Relaxed structures: Pnma Co2Si(001) on R-3m B(01-12)

4 cells of Co2Si(001) on 3 of B(01-12), with [100] along [2-1-10]; the film is strained by +3.2% and +2.1% in the plane and −1.7% along its normal. The learned potential PET-MAD placed the film on the substrate, for up to three pairs of terminations. DFT then relaxed up to 6 Å on each side of the interface, with the rest of the substrate held and the rest of the film rigid, and the same atoms of each slab alone.

The interface (180 B, 64 Co and 32 Si atoms), relaxed in r2SCAN+rVV10:
276
Lattice="4.896 0 0 0 15.112 0 0 0 43.2" pbc="T T F"
B 2.45 2.429 6.525
B 2.45 7.467 6.525
B 2.45 12.504 6.525
B 1.639 3.79 6.876
B 3.258 3.792 6.872
B 1.639 8.828 6.876
B 3.258 8.83 6.872
B 1.639 13.865 6.876
B 3.258 13.867 6.872
B 0.881 2.325 7.42
B 4.014 2.328 7.417
B 0.881 7.363 7.42
B 4.014 7.366 7.417
B 0.881 12.4 7.42
B 4.014 12.403 7.417
B 2.448 1.377 7.864
B 2.448 6.414 7.864
B 2.448 11.451 7.864
B 2.449 4.796 7.976
B 2.449 9.834 7.976
B 2.449 14.871 7.976
B 0.984 3.832 8.466
B 3.911 3.833 8.464
B 0.984 8.869 8.466
B 3.911 8.871 8.464
B 0.984 13.907 8.466
B 3.911 13.908 8.464
B 1.583 2.267 9.093
B 3.313 2.269 9.091
B 1.583 7.304 9.093
B 3.313 7.306 9.091
B 1.583 12.341 9.093
B 3.313 12.344 9.091
B 2.447 3.778 9.474
B 2.447 8.815 9.474
B 2.447 13.852 9.474
B 4.895 4.814 9.854
B 4.895 9.851 9.854
B 4.895 14.888 9.854
B 0.874 1.282 10.243
B 4.024 1.284 10.241
B 0.874 6.319 10.243
B 4.024 6.321 10.241
B 0.874 11.357 10.243
B 4.024 11.359 10.241
B 1.443 4.736 10.888
B 3.453 4.736 10.888
B 1.443 9.773 10.888
B 3.453 9.773 10.888
B 1.443 14.811 10.888
B 3.453 14.811 10.888
B 0 3.766 11.337
B 0 8.804 11.337
B 0 13.841 11.337
B 0 2.107 11.477
B 0 7.144 11.477
B 0 12.182 11.477
B 1.443 1.138 11.926
B 3.453 1.138 11.926
B 1.443 6.175 11.926
B 3.453 6.175 11.926
B 1.443 11.212 11.926
B 3.453 11.212 11.926
B 0.871 4.613 12.586
B 4.025 4.613 12.586
B 0.871 9.65 12.586
B 4.025 9.65 12.586
B 0.871 14.688 12.586
B 4.025 14.688 12.586
B 0 1.101 12.957
B 0 6.139 12.957
B 0 11.176 12.957
B 2.448 2.114 13.366
B 2.448 7.152 13.366
B 2.448 12.189 13.366
B 1.577 3.64 13.738
B 3.319 3.64 13.738
B 1.577 8.677 13.738
B 3.319 8.677 13.738
B 1.577 13.715 13.738
B 3.319 13.715 13.738
B 1.005 2.078 14.398
B 3.891 2.078 14.398
B 1.005 7.115 14.398
B 3.891 7.115 14.398
B 1.005 12.153 14.398
B 3.891 12.153 14.398
B 2.448 1.108 14.846
B 2.448 6.146 14.846
B 2.448 11.183 14.846
B 2.448 4.487 14.987
B 2.448 9.524 14.987
B 2.448 14.561 14.987
B 1.005 3.517 15.435
B 3.891 3.517 15.435
B 1.005 8.554 15.435
B 3.891 8.554 15.435
B 1.005 13.592 15.435
B 3.891 13.592 15.435
B 1.577 1.955 16.095
B 3.319 1.955 16.095
B 1.577 6.992 16.095
B 3.319 6.992 16.095
B 1.577 12.03 16.095
B 3.319 12.03 16.095
B 2.448 3.481 16.466
B 2.448 8.518 16.466
B 2.448 13.555 16.466
B 0 4.494 16.876
B 0 9.531 16.876
B 0 14.568 16.876
B 0.871 0.982 17.247
B 4.025 0.982 17.247
B 0.871 6.019 17.247
B 4.025 6.019 17.247
B 0.871 11.056 17.247
B 4.025 11.056 17.247
B 1.443 4.457 17.907
B 3.453 4.457 17.907
B 1.443 9.495 17.907
B 3.453 9.495 17.907
B 1.443 14.532 17.907
B 3.453 14.532 17.907
B 0 3.488 18.356
B 0 8.525 18.356
B 0 13.562 18.356
B 0 1.828 18.496
B 0 6.866 18.496
B 0 11.903 18.496
B 1.443 5.898 18.931
B 3.456 5.904 18.938
B 1.44 0.848 18.954
B 3.455 0.851 18.953
B 1.449 10.941 18.954
B 3.447 10.94 18.957
B 0.872 4.34 19.561
B 4.029 4.342 19.564
B 0.874 9.379 19.603
B 4.028 9.378 19.609
B 0.868 14.394 19.644
B 4.02 14.396 19.642
B 0 0.819 19.976
B 0.004 5.851 19.96
B 0.001 10.901 19.988
B 2.458 1.816 20.342
B 2.463 6.884 20.348
B 2.437 11.919 20.485
B 1.597 3.372 20.667
B 3.309 3.366 20.664
B 1.585 8.403 20.743
B 3.325 8.396 20.756
B 1.555 13.458 20.882
B 3.316 13.462 20.878
B 1.013 1.832 21.348
B 1.002 6.806 21.312
B 3.902 1.834 21.367
B 3.906 6.81 21.384
B 0.983 11.819 21.495
B 3.889 11.824 21.502
B 2.447 5.872 21.812
B 2.448 0.899 21.938
B 2.458 4.243 21.901
B 2.446 10.865 21.931
B 2.456 9.201 22.037
B 2.436 14.282 22.209
B 0.887 3.401 22.26
B 4.011 3.399 22.266
B 0.9 8.254 22.382
B 3.989 8.252 22.42
B 3.955 13.257 22.541
B 0.895 13.235 22.552
B 3.467 1.945 23.044
B 1.471 1.967 23.001
B 1.501 6.742 22.995
B 3.363 6.725 23.099
B 1.562 11.66 23.209
B 3.324 11.685 23.221
B 2.512 3.455 23.454
B 2.378 8.12 23.48
B 2.439 0.09 23.898
Co 2.384 13.307 24.027
Co 2.191 9.931 24.119
Co 2.139 5.412 24.26
Si 4.751 5.698 24.496
Si 4.895 9.669 24.517
Si 0.013 1.761 24.617
Si 0.041 13.359 24.563
Co 2.369 1.814 24.682
Co 3.644 7.809 25.092
Co 3.721 11.526 25.199
Co 3.632 3.813 25.344
Co 3.692 15.014 25.407
Co 1.183 7.636 25.567
Co 1.201 11.535 25.608
Co 1.145 3.775 25.741
Co 1.229 15.049 25.701
Si 2.348 9.538 26.408
Si 2.328 5.76 26.469
Si 2.428 13.241 26.54
Co 4.648 5.767 26.745
Co 4.694 9.522 26.736
Co 4.659 1.898 26.816
Si 2.332 1.969 26.82
Co 4.72 13.26 26.838
Co 2.988 7.642 27.595
Co 2.993 11.349 27.642
Co 2.962 0.015 27.731
Co 2.975 3.92 27.7
Si 0.383 0.039 27.948
Si 0.364 3.869 27.907
Si 0.395 7.634 27.875
Si 0.406 11.363 27.907
Co 1.544 5.77 28.686
Co 1.557 9.494 28.667
Co 1.553 13.245 28.718
Co 1.476 1.96 28.799
Co 3.997 9.498 29.149
Co 3.953 1.96 29.171
Co 3.993 5.748 29.157
Co 3.994 13.269 29.178
Si 2.816 0.06 29.941
Si 2.816 3.838 29.941
Si 2.816 7.616 29.941
Si 2.816 11.394 29.941
Co 0.517 0.065 30.187
Co 0.517 3.843 30.187
Co 0.517 7.621 30.187
Co 0.517 11.399 30.187
Co 2.205 1.945 31.1
Co 2.205 5.723 31.1
Co 2.205 9.501 31.1
Co 2.205 13.279 31.1
Si 4.805 1.95 31.346
Si 4.805 5.728 31.346
Si 4.805 9.506 31.346
Si 4.805 13.284 31.346
Co 3.652 0.062 32.105
Co 3.652 3.84 32.105
Co 3.652 7.618 32.105
Co 3.652 11.396 32.105
Co 1.207 0.061 32.551
Co 1.207 3.839 32.551
Co 1.207 7.617 32.551
Co 1.207 11.395 32.551
Si 2.313 1.951 33.378
Si 2.313 5.729 33.378
Si 2.313 9.507 33.378
Si 2.313 13.285 33.378
Co 4.623 1.951 33.622
Co 4.623 5.729 33.622
Co 4.623 9.507 33.622
Co 4.623 13.285 33.622
Co 2.959 0.061 34.452
Co 2.959 3.839 34.452
Co 2.959 7.617 34.452
Co 2.959 11.395 34.452
Si 0.416 0.063 34.672
Si 0.416 3.841 34.672
Si 0.416 7.619 34.672
Si 0.416 11.397 34.672
Co 1.536 1.951 35.603
Co 1.536 5.729 35.603
Co 1.536 9.507 35.603
Co 1.536 13.285 35.603
Co 3.931 1.951 35.974
Co 3.931 5.729 35.974
Co 3.931 9.507 35.974
Co 3.931 13.285 35.974
Si 2.622 0.062 36.694
Si 2.622 3.84 36.694
Si 2.622 7.618 36.694
Si 2.622 11.396 36.694
Co 0.256 0.058 36.81
Co 0.256 3.836 36.81
Co 0.256 7.614 36.81
Co 0.256 11.392 36.81

The strained slab of Pnma Co2Si(001) alone (64 Co and 32 Si atoms), relaxed in r2SCAN+rVV10:
96
Lattice="4.896 0 0 0 15.112 0 0 0 25.6" pbc="T T F"
Co 2.37 1.934 6.572
Co 2.37 5.712 6.572
Co 2.37 9.49 6.573
Co 2.37 13.268 6.573
Si 4.886 1.934 6.718
Si 4.886 5.712 6.718
Si 4.886 9.49 6.718
Si 4.887 13.268 6.718
Co 3.653 0.045 7.473
Co 3.653 3.823 7.473
Co 3.653 7.601 7.473
Co 3.654 11.379 7.473
Co 1.146 0.045 7.788
Co 1.146 3.823 7.788
Co 1.146 7.601 7.788
Co 1.146 11.379 7.788
Si 2.32 1.934 8.727
Si 2.32 5.712 8.727
Si 2.319 9.49 8.727
Si 2.319 13.268 8.727
Co 4.662 1.934 8.98
Co 4.662 5.712 8.98
Co 4.662 9.49 8.98
Co 4.662 13.268 8.98
Co 2.985 0.045 9.823
Co 2.985 3.823 9.823
Co 2.985 7.601 9.823
Co 2.985 11.379 9.823
Si 0.408 0.044 10.053
Si 0.409 3.822 10.053
Si 0.408 7.601 10.053
Si 0.408 11.379 10.053
Co 1.547 1.934 10.885
Co 1.547 5.712 10.885
Co 1.547 9.49 10.885
Co 1.547 13.268 10.885
Co 3.993 1.934 11.328
Co 3.993 5.712 11.328
Co 3.993 9.49 11.328
Co 3.993 13.268 11.328
Si 2.818 0.043 12.099
Si 2.818 3.821 12.099
Si 2.818 7.598 12.099
Si 2.818 11.377 12.099
Co 0.52 0.047 12.345
Co 0.52 3.825 12.345
Co 0.52 7.603 12.345
Co 0.52 11.381 12.345
Co 2.208 1.927 13.258
Co 2.208 5.705 13.258
Co 2.208 9.483 13.258
Co 2.208 13.261 13.258
Si 4.808 1.932 13.504
Si 4.808 5.71 13.504
Si 4.808 9.489 13.504
Si 4.808 13.267 13.504
Co 3.655 0.044 14.263
Co 3.655 3.822 14.263
Co 3.655 7.6 14.263
Co 3.655 11.378 14.263
Co 1.21 0.043 14.71
Co 1.21 3.821 14.71
Co 1.21 7.6 14.71
Co 1.21 11.377 14.71
Si 2.316 1.933 15.536
Si 2.316 5.711 15.536
Si 2.316 9.489 15.536
Si 2.316 13.267 15.536
Co 4.626 1.933 15.78
Co 4.626 5.711 15.78
Co 4.626 9.489 15.78
Co 4.626 13.267 15.78
Co 2.962 0.043 16.61
Co 2.962 3.821 16.61
Co 2.962 7.599 16.61
Co 2.962 11.377 16.61
Si 0.419 0.045 16.83
Si 0.419 3.823 16.83
Si 0.419 7.601 16.83
Si 0.419 11.379 16.83
Co 1.539 1.933 17.761
Co 1.539 5.711 17.761
Co 1.539 9.489 17.761
Co 1.539 13.267 17.761
Co 3.934 1.933 18.132
Co 3.934 5.711 18.132
Co 3.934 9.489 18.132
Co 3.934 13.267 18.132
Si 2.624 0.044 18.852
Si 2.624 3.822 18.852
Si 2.624 7.6 18.852
Si 2.624 11.378 18.852
Co 0.259 0.04 18.968
Co 0.259 3.818 18.968
Co 0.259 7.596 18.968
Co 0.259 11.374 18.968
